Relaxed structures from a DFT study of an O vacancy near the interface of HfO2/SiO2 on Si(110)

They can include metastable forms and reference structures, such as a clean host or a free molecule. Learned potentials proposed many of the starting structures, and made any amorphous part.

A reaction's end (H6Hf34O129Si122), relaxed in r2SCAN:
291
Lattice="10.8885 0 0 0 11.549 0 -0.6497 0.8591 35.8661" pbc="T T T"
Si 2.362 5.843 0.164
Si 7.983 5.988 0.237
Si 6.661 7.956 0.243
Si 2.515 9.855 0.244
Si 6.721 3.947 0.315
Si 1.148 7.903 0.312
Si 7.856 10.016 0.317
Si 2.544 2.121 0.418
Si 6.453 0.357 0.505
Si 8.058 2.03 0.496
Si 1.062 3.928 0.505
Si 1.192 0.21 0.553
Si 3.88 5.948 2.075
Si 5.312 4.055 2.243
Si 9.29 5.965 2.244
Si 5.257 7.893 2.171
Si 3.843 9.788 2.221
Si 9.282 9.836 2.25
Si 3.885 2.168 2.326
Si 10.68 7.902 2.27
Si 5.134 0.194 2.383
Si 10.719 0.154 2.446
Si 9.387 2.082 2.403
Si 10.648 4.04 2.415
Si 2.542 5.971 4.108
Si 6.586 0.17 4.231
Si 2.491 2.143 4.213
Si 7.931 2.104 4.245
Si 6.606 4.059 4.204
Si 7.956 5.982 4.184
Si 1.14 7.877 4.2
Si 6.562 7.878 4.151
Si 2.518 9.78 4.194
Si 7.94 9.792 4.192
Si 1.195 0.171 4.307
Si 1.153 4.074 4.28
Si 5.223 0.183 6.14
Si 3.874 2.12 6.098
Si 5.229 4.047 6.112
Si 3.854 5.966 6.1
Si 9.301 5.979 6.12
Si 5.225 7.878 6.094
Si 10.687 7.878 6.138
Si 3.875 9.797 6.131
Si 9.304 9.792 6.128
Si 10.661 0.175 6.169
Si 9.31 2.115 6.169
Si 10.66 4.056 6.191
Si 2.495 2.118 7.989
Si 6.588 4.042 8.034
Si 7.934 5.973 8.034
Si 6.551 7.88 8.033
Si 7.949 2.113 8.102
Si 1.134 4.035 8.114
Si 2.503 5.948 8.073
Si 1.147 7.89 8.071
Si 2.515 9.806 8.073
Si 7.93 9.796 8.055
Si 1.155 11.727 8.055
Si 6.583 11.732 8.06
Si 3.837 2.119 9.886
Si 9.328 5.967 9.926
Si 5.16 7.865 9.945
Si 10.659 11.727 9.947
Si 9.343 2.113 10.029
Si 5.237 4.005 9.95
Si 3.839 5.912 10.047
Si 10.66 7.901 9.986
Si 3.837 9.822 10.044
Si 9.278 9.825 9.997
Si 5.204 11.745 9.96
Si 10.675 4.058 10.066
Si 2.505 2.199 11.798
Si 6.692 3.978 11.813
Si 7.97 5.939 11.813
Si 6.595 7.837 11.781
Si 1.17 11.805 11.841
Si 1.185 7.852 11.871
Si 7.856 9.82 11.905
Si 6.494 11.803 11.919
Si 8.018 2.033 11.983
Si 2.502 5.928 12.041
Si 2.46 9.824 12.011
Si 1.037 4.016 12.076
Si 10.386 11.663 13.429
Si 5.233 4.029 13.577
Si 4.952 0.543 13.694
Si -0.158 7.715 13.75
Si 5.321 8.014 13.709
Si 9.214 5.92 13.79
Si 9.352 9.597 13.757
Si 4.046 9.948 13.785
Si 4.039 6.003 13.871
Si 3.491 2.392 13.957
Si 9.155 1.936 14.144
Si 10.487 3.967 14.113
H 1.963 2.361 14.155
H 1.938 0.456 14.851
H 5.799 0.629 14.89
H 8.276 6.135 14.929
O 6.323 8.356 14.969
O 5.79 4.076 15.179
O 0.719 7.732 15.174
O 8.729 9.348 15.262
O 8.194 1.502 15.418
O 3.624 5.515 15.425
O 3.781 9.742 15.416
O 3.583 2.793 15.632
O 0.282 4.253 15.613
Si 7.258 9.229 15.948
Si 4.376 4.153 16.041
O 0.647 10.235 15.952
O 6.841 10.788 16.153
Si 1.506 11.602 16.181
Si 0.889 8.703 16.447
Si 7.606 0.59 16.652
O 0.618 1.164 16.904
Si 3.429 9.822 16.972
Si -0.036 4.514 17.168
O 2.342 8.617 17.171
O 2.718 11.264 17.201
O 7.221 8.463 17.349
O 9.524 5.43 17.387
O 6.531 1.424 17.552
O 4.466 4.203 17.635
O -0.197 8.395 17.59
O 8.82 11.68 17.629
O 1.196 5.247 17.935
O 10.511 3.164 17.986
O 4.575 9.753 18.106
Si 0.583 1.92 18.325
O 7.126 5.896 18.644
Si 8.718 5.778 18.724
O 2.02 2.348 18.967
Si 6.541 1.826 19.13
O 9.047 7.359 19.166
Hf 6.904 7.938 19.193
Si 10.504 8.118 19.154
O 7.357 3.179 19.35
Hf 3.702 3.775 19.386
Si 1.335 5.633 19.534
Hf 9.162 11.176 19.494
O -0.009 0.997 19.562
O 4.833 7.862 19.73
Si 4.275 9.428 19.689
O 5.041 2.079 19.782
O 0.698 7.11 19.776
O 2.908 5.641 19.851
O 7.763 9.649 19.854
O 7.296 0.632 19.981
O 10.413 9.499 19.993
O 9.047 5.001 20.105
O 2.781 9.769 20.139
O 0.628 4.505 20.44
O 5.063 4.767 20.606
Hf 7.056 4.555 20.747
O 5.285 10.115 20.744
Hf 1.677 1.458 21.048
O 6.776 6.715 21.025
O 3.026 2.966 21.161
Hf 4.555 6.638 21.469
O 9.083 11.326 21.532
Hf 6.961 10.775 21.603
O 3.236 12.029 21.764
Hf 10.165 4.687 21.923
Hf 4.643 2.121 21.982
O 0.775 11.202 21.981
O 6.463 3.047 22.068
O 9.623 7.434 22.082
O 3.149 7.972 22.056
Hf 2.541 10.001 22.149
Hf 10.052 9.437 22.216
O 8.143 5.027 22.551
O 7.859 9.208 22.563
O 5.704 12.016 22.623
O 9.514 2.882 22.665
O 1.074 2.15 22.812
O 3.435 5.585 22.84
Hf 7.807 7.133 22.812
O 0.582 5.554 23.015
O 0.996 8.79 22.951
O 5.675 7.41 23.12
Hf 10.193 0.885 23.216
Hf 1.835 6.993 23.484
O 3.804 2.89 23.738
Hf 7.652 2.923 23.749
O 3.841 10.039 23.761
O 8.296 0.993 23.898
O 9.832 10.492 23.88
O 6.025 4.699 24.443
Hf 4.058 4.818 24.555
Hf 4.931 8.508 24.628
O 6.351 10.142 24.612
Hf 5.029 11.693 24.581
Hf 1.949 2.293 24.742
O 6.105 1.891 24.789
O 8.385 6.766 24.762
O 3.378 7.161 24.865
O 0.231 1.144 25.006
O 3.179 0.771 25.261
O 2.112 4.274 25.282
O 0.721 6.821 25.378
Hf 8.336 10.554 25.405
O 8.01 3.537 25.652
Hf 7.196 5.465 26.01
O 5.908 7.095 26.007
O 9.801 9.258 26.022
Hf 9.839 7.371 26.137
O 8.904 12.045 26.495
O 4.563 9.258 26.603
O 5.333 11.819 26.642
Hf 6.494 2.358 26.735
O 3.922 5.424 26.652
Hf 1.779 5.679 26.815
O 1.633 2.046 26.886
Hf -0.067 12.069 27.05
O 7.419 9.807 27.052
O 4.435 2.576 27.166
O 8.616 6.156 27.336
Hf 3.298 0.798 27.412
O 6.264 4.293 27.391
O 1.774 10.845 27.381
Hf 4.491 7.354 27.457
O 0.172 4.667 27.572
O 2.479 7.557 27.617
Hf 5.793 10.211 27.927
O -0.089 7.415 28
Hf 1.147 9.05 28.265
Hf 4.433 4.184 28.41
O 6.823 1.694 28.537
O -0.395 1.751 28.492
O 2.491 4.557 28.48
O -0.48 10.457 28.473
Hf 1.068 3.044 28.701
O 5.39 8.511 28.945
Hf 9.796 5.671 28.98
O 4.927 6.065 29.023
O 4.337 11.442 29.016
O 2.663 1.829 29.263
O 8.027 11.304 29.611
O 8.272 4.625 29.729
Si 9.489 10.629 29.806
Si 7.318 1.173 29.969
O 0.212 4.329 30.136
O 1.741 8.981 30.083
O 4.71 3.289 30.295
O 9.144 9.154 30.267
Hf 4.123 1.137 30.598
O 8.364 2.191 30.635
O 9.767 6.746 30.646
Hf 5.362 7.21 30.638
O 6.05 0.913 30.93
O -0.509 11.448 30.872
Si 8.183 3.744 31.073
O 7.231 7.49 31.061
Si 8.785 7.893 31.187
O 3.993 8.392 31.374
Si 2.398 8.479 31.493
O 0.416 2.29 31.635
Si 0.058 3.879 31.704
Si 5.197 4.036 31.701
O 4.821 5.581 31.704
O 6.795 3.897 31.881
O 1.796 7.027 31.888
Si -0.245 0.874 32.118
O 9.398 4.083 32.115
O 3.279 11.763 32.116
O 1.106 4.644 32.666
O 9.017 8.368 32.719
O 1.995 9.489 32.679
O 4.416 3.071 32.779
O 9.257 1.094 32.917
Si 2.266 11.015 33.134
O 0.836 11.759 33.103
Si 1.279 6.191 33.161
O -0.192 6.627 33.644
Si 9.567 7.689 34.056
Si 4.316 3.034 34.41
Si 8.92 1.13 34.487
O 2.257 6.409 34.459
O 2.731 10.944 34.7
O 8.387 6.9 34.835
O 8.1 2.473 34.899
O 2.765 3.043 34.869
O 5.071 4.388 34.917
H 5.098 8.792 34.925
O 8.129 11.309 34.872
O 4.992 1.669 34.98
O 10.231 8.835 34.988
O -0.559 1.225 35.232
H -0.539 4.621 35.236

A reaction's end (H4Hf34O129Si122), relaxed in r2SCAN:
289
Lattice="10.8885 0 0 0 11.549 0 -0.6497 0.8591 35.8661" pbc="T T T"
Si 2.414 5.845 0.168
Si 8.034 5.993 0.282
Si 1.192 7.903 0.318
Si 6.728 7.97 0.269
Si 2.557 9.86 0.251
Si 7.922 10.032 0.347
Si 6.774 3.955 0.356
Si 6.513 0.372 0.53
Si 8.117 2.044 0.531
Si 2.601 2.129 0.475
Si 1.12 3.933 0.538
Si 1.246 0.221 0.576
Si 3.942 5.956 2.085
Si 5.322 7.902 2.192
Si 3.901 9.795 2.231
Si 5.371 4.061 2.284
Si 9.355 5.972 2.278
Si 10.745 7.908 2.291
Si 9.35 9.847 2.28
Si 5.199 0.199 2.41
Si 9.455 2.091 2.431
Si 3.947 2.172 2.385
Si 10.787 0.164 2.479
Si 10.715 4.048 2.452
Si 2.614 5.978 4.125
Si 6.681 4.062 4.24
Si 8.029 5.988 4.219
Si 1.211 7.884 4.221
Si 6.638 7.887 4.17
Si 2.589 9.788 4.216
Si 8.018 9.801 4.226
Si 1.266 0.177 4.344
Si 6.66 0.176 4.255
Si 2.565 2.149 4.284
Si 8.008 2.109 4.276
Si 1.228 4.08 4.316
Si 3.942 5.97 6.107
Si 5.308 7.886 6.109
Si 3.958 9.806 6.149
Si 5.307 0.189 6.169
Si 10.75 0.183 6.22
Si 3.959 2.124 6.174
Si 9.391 2.118 6.2
Si 5.314 4.051 6.156
Si 10.746 4.058 6.232
Si 9.383 5.979 6.151
Si 10.765 7.886 6.167
Si 9.383 9.804 6.166
Si 6.642 7.886 8.039
Si 6.658 0.195 8.094
Si 2.601 2.117 8.096
Si 8.036 2.115 8.135
Si 6.669 4.038 8.087
Si 2.603 5.953 8.079
Si 8.016 5.975 8.059
Si 1.255 7.896 8.082
Si 2.612 9.815 8.097
Si 8.011 9.806 8.096
Si 1.247 11.731 8.116
Si 1.238 4.036 8.152
Si 9.456 5.983 9.914
Si 3.918 2.125 10.045
Si 5.336 4.015 10.031
Si 3.942 5.92 10.042
Si -0.109 7.913 9.992
Si 5.271 7.873 9.952
Si 9.386 9.817 10.02
Si -0.128 11.717 10.012
Si 5.296 11.745 10.014
Si 9.443 2.103 10.051
Si -0.128 4.058 10.086
Si 3.939 9.817 10.066
Si 6.75 7.845 11.749
Si 6.892 4.007 11.829
Si 8.134 5.973 11.802
Si 2.399 2.174 11.881
Si 1.268 7.86 11.904
Si 1.185 11.723 11.945
Si 6.689 11.763 11.901
Si 8.146 2.042 12.014
Si 2.571 5.934 11.998
Si 2.568 9.82 12.028
Si 8.04 9.807 11.967
Si 1.052 4.068 12.149
Si 3.871 2.356 13.61
Si 5.413 4.104 13.552
Si 5.456 7.964 13.642
Si 5.163 0.436 13.655
Si 4.098 6.007 13.8
Si 9.3 5.987 13.822
Si -0.07 7.784 13.799
Si 4.186 9.875 13.77
Si 9.486 9.677 13.864
Si -0.085 11.67 13.914
Si 9.263 1.89 14.143
Si 10.473 3.99 14.174
H 5.848 0.76 14.908
H 8.297 6.194 14.904
O 6.478 8.276 14.887
O 3.295 2.804 15.128
O 5.65 3.965 15.226
O 0.827 7.84 15.206
O 3.524 5.497 15.295
O 8.796 9.317 15.33
O 8.241 1.495 15.402
O 4.073 9.517 15.393
O 0.287 4.243 15.676
Si 4.115 4.051 15.85
Si 7.285 9.214 15.916
Si 1.031 11.498 15.989
O 6.858 10.78 16.06
O 2.611 11.316 16.372
O 0.311 10.138 16.525
Si 7.603 0.58 16.608
Si 0.881 8.627 16.61
Si 3.403 9.953 16.776
O 0.562 1.175 16.902
Si -0.125 4.484 17.212
O 2.393 8.74 17.164
O 7.116 8.502 17.34
O 4.046 3.945 17.438
O 9.401 5.362 17.357
O 6.511 1.404 17.506
O 8.779 11.651 17.619
O -0.015 7.929 17.726
O 10.427 3.129 18.021
O 1.058 5.23 18.035
O 4.372 10.127 18.066
Si 0.509 1.885 18.33
O 7.03 5.888 18.623
Si 8.62 5.755 18.694
O 1.951 2.29 18.974
Si 6.497 1.811 19.086
O 8.954 7.333 19.148
Hf 6.82 7.945 19.174
O 7.279 3.184 19.314
Hf 3.634 3.718 19.341
Si 10.463 7.974 19.267
Hf 9.123 11.129 19.472
O -0.076 0.958 19.566
Si 1.227 5.521 19.642
O 4.737 7.991 19.601
Si 4.173 9.571 19.599
O 4.987 2.062 19.735
O 7.263 0.633 19.947
O 2.815 5.594 19.872
O 7.7 9.631 19.853
O 10.367 9.428 19.97
O 8.978 4.993 20.081
O 0.532 6.94 20.055
O 2.683 9.835 20.128
O 0.565 4.321 20.496
O 4.999 4.792 20.478
Hf 6.97 4.563 20.709
O 5.202 10.208 20.671
O 6.651 6.738 20.99
Hf 1.584 1.479 21.053
O 2.975 2.965 21.127
Hf 4.434 6.66 21.37
O 9.019 11.308 21.51
Hf 6.887 10.788 21.563
O 3.146 12.046 21.783
Hf 10.067 4.675 21.919
Hf 4.566 2.11 21.973
O 6.366 3.069 22.041
O 3.043 7.98 21.993
O 0.691 11.218 21.986
O 9.503 7.458 22.082
Hf 2.45 10.014 22.133
Hf 9.956 9.443 22.221
O 8.04 5.044 22.517
O 7.749 9.226 22.56
O 5.64 12.015 22.618
O 9.422 2.891 22.677
O 0.992 2.173 22.817
O 3.384 5.594 22.773
Hf 7.689 7.142 22.8
O 0.909 8.796 22.944
O 0.494 5.564 22.983
O 5.562 7.425 23.078
Hf 10.114 0.892 23.224
Hf 1.754 6.996 23.441
O 3.735 2.905 23.71
Hf 7.552 2.927 23.736
O 3.765 10.031 23.742
O 8.211 0.997 23.885
O 9.748 10.5 23.88
O 5.959 4.703 24.43
Hf 3.993 4.85 24.514
Hf 4.854 8.503 24.609
O 6.268 10.13 24.63
Hf 4.958 11.686 24.568
Hf 1.888 2.302 24.729
O 8.306 6.768 24.742
O 6.024 1.893 24.783
O 3.303 7.131 24.82
O 0.169 1.148 25.002
O 3.116 0.78 25.247
O 2.058 4.287 25.253
O 0.657 6.822 25.354
Hf 8.256 10.553 25.409
O 7.939 3.539 25.632
Hf 7.131 5.465 26.001
O 5.839 7.097 25.987
O 9.715 9.251 26.006
Hf 9.775 7.366 26.114
O 8.849 12.047 26.484
O 3.872 5.424 26.636
O 4.484 9.248 26.597
O 5.26 11.82 26.631
Hf 6.432 2.358 26.73
Hf 1.729 5.684 26.788
O 1.579 2.057 26.875
Hf -0.126 12.074 27.044
O 7.357 9.826 27.07
O 4.385 2.575 27.175
O 8.561 6.154 27.319
Hf 3.239 0.806 27.401
O 6.21 4.294 27.389
O 1.721 10.848 27.369
Hf 4.438 7.346 27.454
O 0.123 4.677 27.556
O 2.425 7.553 27.598
Hf 5.71 10.208 27.912
O -0.148 7.431 27.98
Hf 1.103 9.051 28.258
Hf 4.378 4.187 28.412
O 6.8 1.687 28.521
O -0.446 1.76 28.483
O 2.44 4.566 28.462
O 10.368 10.46 28.473
Hf 1.02 3.052 28.693
O 5.341 8.506 28.935
Hf 9.756 5.686 28.966
O 4.881 6.065 29.024
O 4.282 11.445 29.007
O 2.62 1.844 29.253
O 8.018 11.316 29.631
O 8.242 4.632 29.721
Si 9.476 10.643 29.823
Si 7.295 1.18 29.96
O 0.182 4.353 30.121
O 1.719 8.977 30.07
O 4.666 3.303 30.309
O 9.147 9.177 30.316
Hf 4.092 1.148 30.582
O 8.334 2.201 30.635
O 9.735 6.754 30.638
Hf 5.34 7.219 30.634
O 6.017 0.924 30.91
O -0.505 11.469 30.871
Si 8.163 3.755 31.069
O 7.206 7.519 31.059
Si 8.766 7.901 31.204
O 3.978 8.409 31.368
Si 2.382 8.49 31.484
O 0.412 2.311 31.607
Si 0.045 3.899 31.69
Si 5.177 4.05 31.71
O 4.801 5.595 31.708
O 6.777 3.915 31.875
O 1.792 7.035 31.887
Si -0.235 0.897 32.114
O 9.385 4.094 32.106
O 3.28 11.771 32.11
O 1.106 4.649 32.65
O 9.002 8.343 32.746
O 1.977 9.505 32.666
O 4.425 3.097 32.815
O 9.282 1.127 32.935
Si 2.268 11.025 33.13
O 0.85 11.789 33.099
Si 1.293 6.189 33.161
O -0.174 6.62 33.654
Si 9.59 7.681 34.076
Si 4.367 3.051 34.445
Si 8.976 1.155 34.512
O 2.281 6.401 34.453
O 2.747 10.947 34.691
O 8.155 2.496 34.93
O 2.824 3.059 34.93
O 8.431 6.886 34.877
H 5.173 8.804 34.946
O 8.197 11.33 34.905
O 5.052 1.684 35.004
O 5.129 4.402 34.952
O -0.619 8.831 34.996
O -0.498 1.257 35.248
H -0.48 4.613 35.27

A reaction's end (H6Hf34O129Si122), relaxed in HSE06:
291
Lattice="10.8885 0 0 0 11.549 0 -0.6497 0.8591 35.8661" pbc="T T T"
Si 2.422 5.855 0.187
Si 8.044 6.002 0.32
Si 1.196 7.909 0.333
Si 6.743 7.981 0.292
Si 2.569 9.861 0.261
Si 6.79 3.965 0.387
Si 7.933 10.047 0.362
Si 6.528 0.389 0.542
Si 2.617 2.139 0.497
Si 8.138 2.054 0.55
Si 1.264 0.226 0.593
Si 1.138 3.943 0.566
Si 3.956 5.967 2.098
Si 5.334 7.912 2.207
Si 3.916 9.803 2.238
Si 5.38 4.07 2.303
Si 9.371 5.985 2.302
Si 10.754 7.922 2.304
Si 9.365 9.862 2.29
Si 5.21 0.209 2.417
Si 9.475 2.102 2.448
Si 3.961 2.18 2.404
Si 10.805 0.175 2.495
Si 10.729 4.062 2.473
Si 2.629 5.992 4.131
Si 6.697 4.074 4.25
Si 8.04 6.001 4.231
Si 1.226 7.897 4.226
Si 6.653 7.9 4.18
Si 2.604 9.8 4.219
Si 8.032 9.813 4.229
Si 6.677 0.188 4.251
Si 8.022 2.121 4.282
Si 2.575 2.161 4.294
Si 1.244 4.095 4.329
Si 1.282 0.189 4.359
Si 3.961 5.984 6.107
Si 5.323 7.901 6.117
Si 3.976 9.821 6.144
Si 5.322 0.204 6.155
Si 10.76 0.196 6.228
Si 3.975 2.139 6.173
Si 9.406 2.132 6.202
Si 5.329 4.065 6.158
Si 10.758 4.073 6.238
Si 9.397 5.994 6.154
Si -0.109 7.899 6.167
Si 9.399 9.815 6.163
Si 6.655 7.901 8.047
Si 1.263 0.198 8.118
Si 6.676 0.209 8.069
Si 2.612 2.133 8.085
Si 8.049 2.131 8.132
Si 1.255 4.054 8.148
Si 6.683 4.054 8.085
Si 2.621 5.967 8.07
Si 8.03 5.991 8.057
Si 1.28 7.91 8.07
Si 2.627 9.833 8.084
Si 8.027 9.821 8.085
Si 9.48 6.008 9.899
Si 3.929 2.136 10.025
Si 9.468 2.13 10.036
Si 5.343 4.028 10.021
Si 3.948 5.931 10.037
Si -0.079 7.931 9.977
Si 5.273 7.886 9.953
Si 3.948 9.836 10.048
Si 9.416 9.827 9.995
Si -0.112 11.74 10.015
Si 5.31 11.759 9.974
Si -0.107 4.079 10.079
Si 6.92 4.025 11.792
Si 8.139 5.995 11.767
Si 6.74 7.862 11.757
Si 6.752 11.776 11.811
Si 2.435 2.193 11.875
Si 1.278 7.879 11.9
Si 8.053 9.804 11.913
Si 8.176 2.062 11.992
Si 2.571 5.945 11.987
Si 2.572 9.852 12.001
Si 1.179 11.747 11.966
Si 1.066 4.072 12.143
Si 5.251 0.481 13.539
Si 5.474 4.196 13.532
Si 3.975 2.429 13.552
Si 5.42 8.015 13.643
Si 4.196 9.961 13.72
Si 4.101 6.047 13.778
Si 9.292 5.962 13.784
Si -0.094 7.764 13.772
Si 9.449 9.649 13.827
Si -0.122 11.621 13.938
H 2.481 0.61 14.137
Si 9.258 1.869 14.141
Si 10.469 3.971 14.159
H 2.826 0.729 14.792
H 5.952 0.741 14.797
H 8.292 6.178 14.865
O 6.362 8.286 14.953
O 3.414 2.852 15.082
O 5.723 4.062 15.201
O 0.769 7.784 15.195
O 3.563 5.534 15.279
O 8.719 9.288 15.265
O 3.988 9.738 15.347
O 8.242 1.491 15.407
O 0.256 4.228 15.668
Si 4.191 4.105 15.828
Si 7.242 9.221 15.92
O 6.838 10.79 16.062
Si 0.912 11.423 16.067
Si 7.595 0.579 16.608
Si 0.863 8.55 16.602
O 0.224 10.035 16.558
O 2.45 11.284 16.619
Si 3.348 9.949 16.79
O 0.417 1.135 16.911
O 2.401 8.664 17.072
Si -0.155 4.466 17.204
O 9.376 5.346 17.348
O 4.09 3.967 17.413
O 7.125 8.52 17.353
O 6.511 1.41 17.504
O 8.751 11.627 17.624
O 0.035 7.842 17.758
O 10.393 3.121 18.019
O 1.028 5.196 18.036
O 4.353 10.061 18.055
Si 0.464 1.872 18.327
O 7.019 5.88 18.622
Si 8.607 5.739 18.69
O 1.921 2.268 18.936
Si 6.498 1.798 19.085
O 8.946 7.316 19.136
Hf 6.816 7.932 19.172
O 7.279 3.167 19.324
Hf 3.631 3.704 19.305
Si 10.463 7.932 19.28
Hf 9.11 11.1 19.469
O -0.104 0.954 19.575
Si 1.199 5.474 19.642
O 4.732 7.966 19.608
Si 4.167 9.542 19.598
O 4.986 2.053 19.72
O 7.254 0.614 19.942
O 2.786 5.551 19.853
O 7.698 9.609 19.872
O 10.361 9.393 19.963
O 8.962 4.981 20.076
O 0.501 6.884 20.084
O 2.683 9.807 20.13
O 0.539 4.275 20.496
O 4.981 4.782 20.462
Hf 6.952 4.551 20.704
O 5.205 10.187 20.651
Hf 1.567 1.464 21.034
O 6.638 6.724 20.991
O 2.966 2.935 21.083
Hf 4.425 6.648 21.373
O 9.006 11.282 21.504
Hf 6.878 10.772 21.562
O 3.124 12.033 21.776
Hf 10.049 4.656 21.919
Hf 4.548 2.094 21.952
O 6.345 3.062 22.042
O 3.039 7.967 22.002
O 0.676 11.202 21.976
O 9.485 7.456 22.097
Hf 2.434 10 22.131
Hf 9.943 9.433 22.227
O 8.025 5.034 22.499
O 7.735 9.218 22.578
O 5.618 12.002 22.61
O 9.405 2.887 22.702
O 0.977 2.152 22.799
O 3.369 5.581 22.764
Hf 7.675 7.126 22.801
O 0.901 8.781 22.936
O 0.478 5.55 22.972
O 5.551 7.401 23.078
Hf 10.102 0.88 23.228
Hf 1.74 6.977 23.432
O 3.721 2.894 23.688
Hf 7.528 2.901 23.739
O 3.744 10.014 23.743
O 8.19 0.976 23.863
O 9.749 10.497 23.883
O 5.944 4.679 24.441
Hf 3.98 4.843 24.505
Hf 4.836 8.486 24.606
O 6.236 10.116 24.632
Hf 4.929 11.671 24.56
Hf 1.876 2.296 24.711
O 8.291 6.713 24.738
O 6.015 1.864 24.798
O 3.293 7.097 24.814
O 0.166 1.153 24.994
O 3.096 0.782 25.238
O 2.063 4.275 25.245
O 0.655 6.798 25.348
Hf 8.234 10.535 25.402
O 7.911 3.513 25.635
Hf 7.112 5.439 26.005
O 5.827 7.081 25.984
O 9.634 9.188 25.974
Hf 9.762 7.318 26.104
O 8.873 12.018 26.456
O 3.87 5.405 26.639
O 4.46 9.217 26.583
O 5.203 11.8 26.622
Hf 6.413 2.339 26.739
Hf 1.731 5.673 26.783
O 1.572 2.055 26.87
Hf -0.125 12.074 27.039
O 7.325 9.875 27.083
O 4.385 2.558 27.211
O 8.555 6.127 27.315
Hf 3.217 0.804 27.397
O 6.205 4.267 27.406
O 1.706 10.834 27.362
Hf 4.426 7.329 27.451
O 0.121 4.684 27.563
O 2.412 7.534 27.596
Hf 5.664 10.204 27.899
O -0.166 7.433 27.972
Hf 1.094 9.04 28.267
Hf 4.374 4.186 28.424
O 6.825 1.606 28.496
O -0.449 1.766 28.469
O 2.435 4.557 28.457
O -0.511 10.463 28.487
Hf 1.013 3.053 28.689
O 5.309 8.501 28.924
Hf 9.748 5.685 28.972
O 4.88 6.063 29.025
O 4.254 11.437 29.002
O 2.608 1.84 29.254
O 8.242 4.625 29.724
O 8.053 11.295 29.699
Si 9.523 10.659 29.861
Si 7.304 1.153 29.959
O 0.179 4.353 30.125
O 1.735 8.958 30.068
O 4.656 3.3 30.329
O 9.262 9.197 30.396
Hf 4.086 1.144 30.574
O 8.317 2.198 30.631
O 9.705 6.75 30.64
Hf 5.348 7.234 30.626
O 6.009 0.911 30.884
O -0.452 11.513 30.877
O 7.208 7.604 31.021
Si 8.162 3.748 31.067
Si 8.774 7.918 31.221
O 3.982 8.403 31.377
Si 2.39 8.498 31.49
O 0.43 2.335 31.639
Si 0.045 3.914 31.697
Si 5.184 4.057 31.72
O 4.833 5.606 31.7
O 6.781 3.912 31.875
O 1.789 7.057 31.919
Si -0.208 0.919 32.138
O 9.382 4.09 32.101
O 3.299 11.79 32.126
O 1.099 4.673 32.654
O 1.99 9.533 32.651
O 4.436 3.135 32.845
O 8.971 8.305 32.78
O 9.307 1.132 32.957
Si 2.288 11.039 33.139
O 0.877 11.812 33.119
Si 1.293 6.203 33.184
O -0.171 6.622 33.687
Si 9.587 7.674 34.107
Si 8.992 1.16 34.532
Si 4.385 3.078 34.471
O 2.282 6.411 34.474
O 2.756 10.936 34.701
O 8.443 6.88 34.922
O 8.2 11.342 34.919
O 5.072 1.711 35.021
O 8.181 2.502 34.957
O 2.847 3.08 34.963
O 5.149 4.422 34.984
O -0.615 8.828 35.013
H 5.196 8.811 34.965
O -0.487 1.246 35.275
H -0.459 4.623 35.298
